Relaxed surfaces of TaMn2Fe6 (Imm2)

Miller indices refer to the conventional cell with roughly a = 4.8 Å, b = 14.4 Å, c = 6.8 Å. A slab's termination, or an adsorbate's site, needn't be the most stable one. Unless it was free, the lattice is the bulk crystal's, which may come from another functional.

A (010) slab (24 Fe, 8 Mn and 4 Ta atoms, net moment 68.6 μB), relaxed in r2SCAN with the first 12 atoms held:
36
Lattice="4.7913 0 0 0 6.776 0 0 0 28.0711" pbc="T T F"
Fe 1.187 2.542 12.244
Fe 3.604 2.542 12.244
Mn 2.396 5.084 12.238
Ta 0 6.772 12.237
Fe 2.396 0.836 13.438
Fe 0 4.231 13.432
Mn 0 1.694 14.633
Mn 2.396 3.395 14.633
Fe 1.192 5.94 14.633
Fe 3.6 5.94 14.633
Fe 2.396 0.836 15.829
Fe 0 4.231 15.834
Fe 1.234 2.555 7.494
Fe 3.558 2.555 7.494
Mn 2.396 5.063 7.56
Mn 0 0.081 7.727
Fe 2.396 0.836 8.618
Fe 0 4.226 8.599
Mn 0 1.724 9.869
Ta 2.396 3.379 9.864
Fe 1.211 5.92 9.851
Fe 3.58 5.92 9.851
Fe 2.396 0.848 11.029
Fe 0 4.229 11.044
Ta 0 -0.001 17.013
Fe 1.186 2.54 17.008
Fe 3.605 2.54 17.008
Mn 2.396 5.089 17.01
Fe 2.396 0.817 18.263
Fe 0 4.258 18.252
Mn 0 1.664 19.339
Ta 2.396 3.385 19.258
Fe 1.201 5.934 19.519
Fe 3.591 5.934 19.519
Fe 2.396 1.127 20.605
Fe 0 3.964 20.588

A (011) slab (24 Fe, 8 Mn and 4 Ta atoms, net moment 70 μB), relaxed in r2SCAN with the first 12 atoms held:
36
Lattice="4.7913 0 0 2.3957 7.9421 0 0 0 26.3867" pbc="T T F"
Ta 4.791 7.219 11.526
Fe 4.791 0.721 11.774
Fe 3.583 4.691 11.788
Fe 6 4.691 11.788
Mn 2.396 2.168 12.041
Fe 2.396 6.495 12.808
Mn 4.791 2.893 13.579
Fe 1.208 0.369 13.827
Fe 3.583 0.369 13.827
Fe 2.396 4.337 13.823
Mn 4.791 5.78 14.084
Fe 2.396 2.164 14.848
Fe 2.396 1.511 7.692
Fe 3.59 5.329 7.704
Fe 5.992 5.329 7.704
Mn 2.396 7.874 7.677
Mn 4.791 2.882 8.11
Fe 4.791 7.204 8.63
Ta 2.396 3.613 9.539
Fe 1.206 1.089 9.728
Fe 3.586 1.089 9.728
Fe 4.791 5.074 9.722
Mn 2.396 6.48 10.011
Fe 4.791 2.876 10.787
Ta 2.396 6.512 15.585
Fe 2.396 0.006 15.884
Fe 1.199 3.969 15.891
Fe 3.592 3.969 15.891
Mn 4.791 1.448 16.104
Fe 4.791 5.788 16.873
Ta 2.396 2.147 17.551
Fe 3.556 7.586 17.936
Fe 6.027 7.586 17.936
Fe 4.791 3.591 17.955
Mn 2.396 5.056 18.069
Fe 4.791 1.506 18.906

A (101) slab (36 Fe, 12 Mn and 6 Ta atoms, net moment 106.5 μB), relaxed in r2SCAN with the first 18 atoms held:
54
Lattice="8.2989 0 0 -4.1494 7.1832 0 0 0 25.1781" pbc="T T F"
Fe 6.922 0 11.381
Fe 0.683 1.195 11.364
Fe 4.838 1.201 11.368
Fe 2.773 2.389 11.362
Fe 0.691 3.597 11.369
Fe 4.84 3.586 11.369
Fe -1.376 4.794 11.362
Fe 0.689 5.982 11.368
Fe 4.832 5.988 11.364
Mn 2.772 0 12.841
Ta 6.912 2.396 12.834
Ta 2.763 4.787 12.834
Fe 5.545 0 13.327
Fe 1.378 2.389 13.335
Fe 5.528 4.794 13.335
Mn 0 0 13.815
Mn 4.151 2.395 13.816
Mn 0.002 4.788 13.816
Fe 1.411 0 7.511
Fe -0.689 1.21 7.466
Fe 3.446 1.189 7.457
Fe 5.547 2.401 7.46
Fe -0.703 3.564 7.506
Fe 3.447 3.619 7.506
Fe 1.397 4.782 7.46
Fe -0.703 5.994 7.457
Fe 3.461 5.973 7.466
Mn 5.54 0 8.965
Ta 1.382 2.398 8.959
Ta 5.531 4.785 8.959
Fe 0.004 0 9.399
Fe 4.151 2.376 9.399
Fe 0.002 4.807 9.399
Mn 2.773 0 9.907
Mn 6.913 2.39 9.911
Mn 2.764 4.793 9.911
Fe 4.15 0 15.298
Fe 2.069 1.197 15.309
Fe 6.219 1.194 15.299
Fe 0.002 2.385 15.293
Fe -2.077 3.596 15.284
Fe 2.073 3.587 15.284
Fe 4.152 4.798 15.293
Fe -2.081 5.986 15.309
Fe 2.069 5.99 15.299
Mn 8.293 0 16.625
Ta 4.143 2.394 16.629
Ta -0.007 4.789 16.629
Fe 2.816 0 17.329
Fe 6.889 2.435 17.323
Fe 2.74 4.748 17.323
Mn 5.528 0 17.588
Mn 1.38 2.405 17.581
Mn 5.529 4.779 17.581

A (031) slab (36 Fe, 12 Mn and 6 Ta atoms, net moment 106.6 μB), relaxed in r2SCAN with the first 18 atoms held:
54
Lattice="4.7913 0 0 2.3957 12.4461 0 0 0 25.1719" pbc="T T F"
Mn 2.396 1.382 11.362
Mn 4.791 5.53 11.361
Mn 2.396 9.68 11.361
Fe 0 0.001 11.844
Fe 2.396 4.139 11.842
Fe 4.791 8.295 11.844
Ta 4.791 2.76 12.337
Mn 2.396 6.918 12.342
Ta 4.791 11.059 12.335
Fe 1.208 0.688 13.81
Fe 3.583 0.688 13.81
Fe 2.396 2.761 13.809
Fe 1.187 4.843 13.801
Fe 3.604 4.843 13.801
Fe 4.791 6.908 13.806
Fe 3.6 8.997 13.811
Fe 5.983 8.997 13.811
Fe 2.396 11.052 13.8
Mn 2.396 4.176 7.597
Mn 4.791 8.284 7.571
Mn 2.396 12.429 7.62
Fe 2.396 6.911 7.834
Fe 4.791 11.009 7.846
Fe 4.791 2.824 7.878
Ta 4.791 5.548 8.544
Ta 2.396 9.655 8.55
Mn 2.396 1.386 8.571
Fe 4.791 1.376 9.864
Fe 1.197 3.46 9.882
Fe 3.595 3.46 9.882
Fe 2.396 5.528 9.888
Fe 3.598 7.596 9.889
Fe 5.985 7.596 9.889
Fe 4.791 9.669 9.886
Fe 3.589 11.751 9.871
Fe 5.994 11.751 9.871
Mn 2.396 6.913 15.249
Mn 4.791 2.768 15.267
Mn 4.791 11.063 15.273
Fe 2.396 1.381 15.773
Fe 4.791 5.53 15.77
Fe 2.396 9.68 15.779
Mn 0 0 16.22
Ta 2.396 4.148 16.211
Ta 4.791 8.29 16.212
Fe 1.196 2.088 17.685
Fe 3.595 2.088 17.685
Fe 4.791 4.121 17.71
Fe 1.213 6.222 17.697
Fe 3.579 6.222 17.697
Fe 2.396 8.271 17.677
Fe 3.624 10.362 17.705
Fe 5.959 10.362 17.705
Fe 4.791 12.425 17.676

A (110) slab (36 Fe, 12 Mn and 6 Ta atoms, net moment 104.3 μB), relaxed in r2SCAN with the first 20 atoms held:
54
Lattice="6.776 0 0 -3.388 7.5722 0 0 0 28.5234" pbc="T T F"
Fe 5.93 1.133 11.983
Fe 0.836 4.922 11.995
Mn 3.395 6.056 12.373
Fe 2.542 3.408 12.764
Fe 0.836 7.19 12.752
Mn 1.696 0.756 13.131
Fe 4.234 1.897 13.512
Fe -0.836 5.675 13.515
Ta -0.004 3.026 13.888
Fe 5.93 0.368 14.275
Fe 4.231 4.159 14.266
Mn 1.694 5.298 14.646
Fe 2.542 2.656 15.017
Fe -2.545 6.438 15.026
Ta -0.004 7.571 15.404
Fe 0.846 1.128 15.78
Fe -0.836 4.921 15.777
Mn 5.084 2.268 16.161
Fe 0.836 3.407 16.54
Fe 2.542 7.189 16.528
Fe 0.791 6.311 7.53
Mn 3.287 7.476 8.103
Fe 4.217 1.128 8.194
Fe 2.497 4.909 8.19
Mn 1.69 2.282 8.683
Fe -0.857 7.214 8.917
Fe 4.242 3.365 8.976
Ta 0.001 4.573 9.456
Fe 5.925 1.9 9.683
Fe 4.246 5.645 9.682
Mn 1.666 6.811 10.142
Fe 0.851 0.382 10.484
Fe 2.548 4.171 10.451
Ta 3.396 1.513 10.877
Fe 0.844 2.641 11.24
Fe -0.843 6.445 11.224
Mn 5.078 3.777 11.622
Mn 3.405 4.537 16.909
Fe 2.548 1.901 17.337
Fe 0.839 5.676 17.268
Mn -1.706 6.817 17.663
Fe 4.225 0.384 18.045
Fe -0.842 4.142 18.091
Ta 0.006 1.504 18.389
Fe 2.567 6.398 18.845
Fe 4.276 2.616 18.912
Mn 1.722 3.816 19.078
Fe 2.486 1.159 19.632
Fe 4.246 4.882 19.709
Ta -0.039 6.066 19.742
Fe -0.602 3.374 20.327
Fe -2.587 7.177 20.384
Mn 5.048 0.664 20.562
Fe 2.243 5.58 21.016

A (121) slab (36 Fe, 12 Mn and 6 Ta atoms, net moment 106 μB), relaxed in r2SCAN with the first 18 atoms held:
54
Lattice="8.2989 0 0 -1.3832 8.1794 0 0 0 24.784" pbc="T T F"
Fe 3.457 1.99 10.891
Fe 7.607 1.98 10.886
Fe 6.928 6.074 10.89
Mn 1.384 5.84 11.318
Fe 1.39 3.045 11.457
Ta 1.38 0.234 11.603
Fe 3.455 4.085 12.03
Fe 7.598 4.092 12.029
Fe 2.761 8.168 12.04
Mn 5.534 7.943 12.465
Fe 5.538 5.133 12.617
Ta 5.529 2.334 12.747
Fe -0.005 2.101 13.19
Fe -0.7 6.192 13.173
Fe 3.455 6.195 13.179
Mn 2.768 1.866 13.609
Fe 1.39 7.241 13.742
Mn 1.389 4.435 13.898
Fe 2.802 0.031 7.468
Fe 1.967 3.564 7.5
Fe 6.264 3.801 7.493
Fe 4.145 4.848 7.931
Mn 4.107 7.696 7.987
Ta 4.19 2.128 8.368
Fe 2.04 5.939 8.448
Fe 6.97 1.858 8.531
Fe 6.176 5.917 8.568
Mn 1.412 1.612 9.144
Fe -0.005 7.021 9.137
Ta -0.009 4.187 9.371
Fe 2.74 4.001 9.697
Fe 2.065 8.017 9.705
Fe 6.222 8.047 9.732
Mn 5.529 3.755 10.199
Fe 5.551 0.937 10.305
Mn 4.147 6.304 10.518
Fe 0.678 0.127 14.297
Fe 4.847 0.097 14.341
Fe 4.148 4.186 14.364
Mn 6.944 4.009 14.737
Fe 6.904 1.175 14.905
Ta 5.537 6.548 14.987
Fe 0.713 2.246 15.511
Fe 4.808 2.204 15.54
Fe 0.025 6.338 15.576
Mn 2.746 6.025 15.806
Ta 2.76 0.42 15.96
Fe 2.744 3.262 16.098
Fe 4.823 4.385 16.637
Fe 5.49 0.142 16.663
Fe 0.695 4.35 16.724
Mn -0.002 0.093 16.85
Mn 6.877 2.66 17.056
Fe 6.851 5.447 17.114

A (021) slab (60 Fe, 20 Mn and 10 Ta atoms, net moment 176.4 μB), relaxed in r2SCAN with the first 36 atoms held:
90
Lattice="4.7913 0 0 0 19.7497 0 0 0 28.252" pbc="T T F"
Fe 0 2.029 11.753
Fe 0 11.905 11.762
Ta 2.396 0.579 11.965
Fe 1.192 13.951 12.181
Fe 3.6 13.951 12.181
Mn 0 7.555 12.379
Fe 2.396 6.102 12.578
Fe 2.396 15.968 12.577
Mn 0 4.654 12.794
Fe 1.187 18.007 12.999
Fe 3.604 18.007 12.999
Mn 2.396 11.621 13.201
Fe 0 0.289 13.408
Fe 0 10.172 13.401
Ta 2.396 8.714 13.606
Fe 1.208 2.332 13.813
Fe 3.583 2.332 13.813
Mn 0 15.687 14.021
Fe 2.396 4.355 14.227
Fe 2.396 14.229 14.217
Ta 0 12.779 14.43
Fe 1.204 6.401 14.645
Fe 3.587 6.401 14.645
Mn 2.396 0.005 14.844
Fe 0 8.418 15.041
Fe 0 18.302 15.043
Mn 2.396 16.854 15.258
Fe 1.208 10.457 15.463
Fe 3.583 10.457 15.463
Mn 0 4.071 15.666
Fe 2.396 2.622 15.865
Fe 2.396 12.488 15.873
Ta 0 1.164 16.071
Fe 1.187 14.531 16.278
Fe 3.604 14.531 16.278
Mn 2.396 8.137 16.486
Fe 2.396 1.514 7.644
Mn 0 2.9 7.624
Mn 0 19.74 8.116
Fe 0 5.531 8.381
Mn 2.396 6.933 8.39
Ta 2.396 4.057 8.815
Fe 1.197 17.327 8.912
Fe 3.595 17.327 8.912
Fe 2.396 9.554 9.2
Fe 2.396 19.403 9.227
Mn 0 11.002 9.279
Ta 0 8.083 9.622
Fe 1.205 1.726 9.711
Fe 3.586 1.726 9.711
Mn 2.396 15.122 10.045
Fe 0 3.765 10.122
Fe 0 13.717 10.09
Fe 1.202 5.798 10.525
Fe 3.589 5.798 10.525
Mn 2.396 12.182 10.476
Mn 0 19.148 10.758
Fe 2.396 7.833 10.931
Fe 2.396 17.725 10.911
Ta 0 16.269 11.185
Fe 1.194 9.878 11.332
Fe 3.597 9.878 11.332
Mn 2.396 3.481 11.578
Fe 0 6.676 16.713
Fe 0 16.555 16.677
Ta 2.396 5.219 16.863
Fe 1.196 18.592 17.112
Fe 3.595 18.592 17.112
Mn 0 12.222 17.312
Fe 2.396 0.866 17.48
Fe 2.396 10.76 17.53
Mn 0 9.314 17.697
Fe 1.162 2.875 17.938
Fe 3.629 2.875 17.938
Mn 2.396 16.277 18.086
Fe 0 4.926 18.337
Fe 0 14.829 18.351
Ta 2.396 13.395 18.51
Fe 1.226 6.974 18.727
Fe 3.565 6.974 18.727
Mn 0 0.551 18.864
Fe 2.396 9.014 19.113
Ta 0 17.413 19.244
Fe 2.396 18.887 19.19
Fe 1.195 11.093 19.545
Fe 3.597 11.093 19.545
Fe 0 13.097 19.992
Fe 1.207 15.191 20.373
Fe 3.584 15.191 20.373
Fe 2.396 17.224 20.746

A (001) slab (48 Fe, 16 Mn and 8 Ta atoms, net moment 141.4 μB), relaxed in r2SCAN with the first 27 atoms held:
72
Lattice="4.7913 0 0 0 14.3664 0 0 0 27.6054" pbc="T T F"
Mn 0 0 11.69
Ta 0 4.787 11.679
Ta 0 9.579 11.679
Fe 2.396 1.201 12.527
Fe 2.396 3.586 12.53
Fe 2.396 5.988 12.52
Fe 2.396 8.379 12.52
Fe 2.396 10.781 12.53
Fe 2.396 13.165 12.527
Mn 0 2.395 13.379
Mn 0 7.183 13.378
Mn 0 11.971 13.379
Fe 1.204 0 14.236
Fe 3.587 0 14.236
Fe 1.187 4.794 14.226
Fe 3.604 4.794 14.226
Fe 1.187 9.572 14.226
Fe 3.604 9.572 14.226
Ta 2.396 2.396 15.067
Mn 2.396 7.183 15.078
Ta 2.396 11.971 15.067
Fe 0 1.195 15.908
Fe 0 3.597 15.918
Fe 0 5.982 15.915
Fe 0 8.384 15.915
Fe 0 10.769 15.918
Fe 0 13.171 15.908
Fe 1.254 0 7.454
Fe 3.538 0 7.454
Fe 1.236 4.771 7.45
Fe 3.555 4.771 7.45
Fe 1.236 9.595 7.45
Fe 3.555 9.595 7.45
Ta 2.396 2.389 8.423
Mn 2.396 7.183 8.442
Ta 2.396 11.978 8.423
Fe 0 1.197 9.08
Fe 0 3.604 9.094
Fe 0 5.989 9.084
Fe 0 8.377 9.084
Fe 0 10.762 9.094
Fe 0 13.169 9.08
Mn 2.396 0 10.026
Mn 2.396 4.786 10.006
Mn 2.396 9.58 10.006
Fe 1.197 2.388 10.843
Fe 3.594 2.388 10.843
Fe 1.183 7.183 10.847
Fe 3.609 7.183 10.847
Fe 1.197 11.978 10.843
Fe 3.594 11.978 10.843
Mn 2.396 0 16.792
Mn 2.396 4.792 16.772
Mn 2.396 9.575 16.772
Fe 1.21 2.386 17.625
Fe 3.581 2.386 17.625
Fe 1.204 7.183 17.624
Fe 3.587 7.183 17.624
Fe 1.21 11.98 17.625
Fe 3.581 11.98 17.625
Mn 0 0 18.38
Ta 0 4.8 18.362
Ta 0 9.566 18.362
Fe 2.396 3.607 19.319
Fe 2.396 5.971 19.344
Fe 2.396 8.395 19.344
Fe 2.396 10.76 19.319
Fe 2.396 1.207 19.352
Fe 2.396 13.159 19.352
Mn 0 2.418 19.985
Mn 0 7.183 20.008
Mn 0 11.948 19.985

A (051) slab (48 Fe, 16 Mn and 8 Ta atoms, net moment 140.8 μB), relaxed in r2SCAN with the first 27 atoms held:
72
Lattice="4.7913 0 0 2.3957 18.4001 0 0 0 25.1484" pbc="T T F"
Fe 4.791 12.469 10.649
Ta 2.396 4.051 10.974
Fe 2.396 1.245 11.082
Fe 3.604 10.451 11.083
Fe 5.979 10.451 11.083
Mn 4.791 16.841 11.198
Fe 2.396 8.417 11.534
Mn 4.791 0.006 11.862
Fe 1.208 6.392 11.975
Fe 3.583 6.392 11.975
Fe 2.396 15.584 11.963
Mn 2.396 12.788 12.081
Fe 4.791 4.356 12.408
Ta 4.791 14.342 12.741
Fe 4.791 11.541 12.846
Fe 1.204 2.35 12.856
Fe 3.587 2.35 12.856
Mn 4.791 8.735 12.962
Fe 2.396 0.307 13.294
Ta 2.396 10.289 13.62
Fe 2.396 7.484 13.728
Fe 3.604 16.689 13.728
Fe 5.979 16.689 13.728
Mn 2.396 4.679 13.843
Fe 2.396 14.656 14.179
Mn 4.791 6.245 14.507
Fe 4.791 3.422 14.609
Fe 2.396 17.374 7.539
Fe 1.139 8.332 7.646
Fe 3.652 8.332 7.646
Ta 4.791 1.856 7.757
Mn 2.396 14.738 7.827
Fe 4.791 6.248 7.93
Fe 1.193 4.153 8.431
Fe 3.599 4.153 8.431
Fe 4.791 13.466 8.4
Ta 4.791 16.236 8.485
Mn 4.791 10.612 8.628
Fe 2.396 2.195 8.877
Fe 1.215 0.149 9.313
Fe 3.577 0.149 9.313
Fe 2.396 9.375 9.286
Mn 2.396 6.565 9.403
Mn 2.396 12.204 9.386
Fe 2.396 16.549 9.782
Ta 4.791 8.107 10.123
Fe 4.791 5.323 10.159
Fe 3.594 14.513 10.202
Fe 5.989 14.513 10.202
Mn 4.791 2.479 10.362
Fe 3.576 12.652 14.618
Fe 6.007 12.652 14.618
Mn 4.791 0.613 14.698
Fe 4.791 10.62 15.084
Ta 2.396 2.156 15.356
Mn 4.791 14.937 15.54
Fe 4.791 17.741 15.526
Fe 1.204 8.597 15.562
Fe 3.588 8.597 15.562
Fe 2.396 6.516 15.96
Ta 2.396 16.52 16.108
Fe 1.194 4.511 16.382
Fe 3.598 4.511 16.382
Mn 2.396 10.965 16.428
Fe 2.396 13.84 16.487
Fe 4.791 2.382 16.811
Mn 4.791 12.512 16.894
Mn 4.791 6.821 17.221
Fe 1.173 0.348 17.272
Fe 3.618 0.348 17.272
Fe 4.791 9.796 17.273
Fe 4.791 16.498 17.549

A (130) slab (48 Fe, 16 Mn and 8 Ta atoms, net moment 141.3 μB), relaxed in r2SCAN with the first 33 atoms held:
72
Lattice="6.776 0 0 -3.388 10.1613 0 0 0 28.448" pbc="T T F"
Fe 5.93 0.845 11.695
Fe 4.224 2.544 11.685
Fe 2.552 4.24 11.68
Fe 0.843 5.932 11.687
Fe -0.846 7.612 11.687
Fe -2.542 9.321 11.688
Ta 3.384 0.001 12.53
Mn 0.007 3.389 12.531
Ta 3.384 6.777 12.532
Fe 0.843 0.845 13.375
Fe 2.552 2.537 13.382
Fe 4.224 4.234 13.376
Fe -0.846 5.932 13.366
Fe 0.846 7.618 13.373
Fe 2.542 9.327 13.374
Mn 5.082 1.694 14.224
Mn 1.696 5.082 14.225
Mn -1.692 8.468 14.224
Fe 2.552 0.851 15.067
Fe 0.843 2.544 15.074
Fe -0.846 4.223 15.075
Fe 4.234 5.932 15.075
Fe 2.542 7.618 15.082
Fe 0.836 9.316 15.072
Mn 0.007 0 15.918
Ta 3.384 3.388 15.919
Ta -0.004 6.773 15.917
Fe 4.224 0.845 16.763
Fe -0.846 2.543 16.753
Fe 0.846 4.229 16.76
Fe 2.542 5.938 16.761
Fe 4.231 7.618 16.762
Fe -0.836 9.31 16.769
Mn 5.043 1.716 7.624
Mn -1.7 8.46 7.626
Fe 2.521 0.861 8.307
Fe 0.863 2.529 8.252
Fe -0.882 4.258 8.299
Fe 4.2 5.892 8.258
Fe 2.566 7.663 8.272
Fe 0.873 9.359 8.271
Ta 6.758 0.004 9.227
Ta 3.389 3.387 9.249
Mn -0.002 6.78 9.267
Fe 0.855 4.243 9.937
Fe 4.224 0.846 10
Fe -0.829 2.575 9.974
Fe 2.526 5.926 9.95
Fe 4.216 7.6 9.968
Fe -0.841 9.313 9.977
Mn 1.693 1.693 10.84
Mn -1.696 5.085 10.832
Mn 1.694 8.469 10.819
Mn 1.694 1.692 17.59
Mn 5.081 5.075 17.611
Mn 1.691 8.47 17.611
Fe 5.946 0.82 18.459
Fe 4.216 2.56 18.461
Fe 2.527 4.237 18.505
Fe 0.849 5.935 18.531
Fe -0.847 7.608 18.52
Fe -2.528 9.3 18.507
Ta 3.394 0.015 19.193
Ta -0.017 3.37 19.195
Mn 3.391 6.769 19.163
Fe 2.508 9.309 20.138
Fe 0.863 0.868 20.164
Fe 2.513 2.516 20.175
Fe 4.257 4.237 20.158
Fe -0.801 5.831 20.18
Fe 0.801 7.704 20.188
Mn 5.079 1.686 20.81
